Relaxed structures from a DFT study of gaseous SiBr; name: bromosilylidyne radical

They can include metastable forms and fragments. An ion may have rearranged or come apart. Learned potentials proposed many of the starting structures.

The neutral form of SiBr (1 Br and 1 Si atoms, doublet), relaxed in ωB97X-D3(BJ):
2
pbc="F F F"
Si 0.151 -0.528 -0.965
Br -0.151 0.528 0.965

The cation of SiBr (1 Br and 1 Si atoms, charge +1, singlet), relaxed in ωB97X-D3(BJ):
2
pbc="F F F"
Si 0.137 -0.481 -0.921
Br -0.137 0.481 0.921

The anion of SiBr (1 Br and 1 Si atoms, charge -1, triplet), relaxed in ωB97X-D3(BJ):
2
pbc="F F F"
Si 0.157 -0.583 -1.038
Br -0.157 0.583 1.038
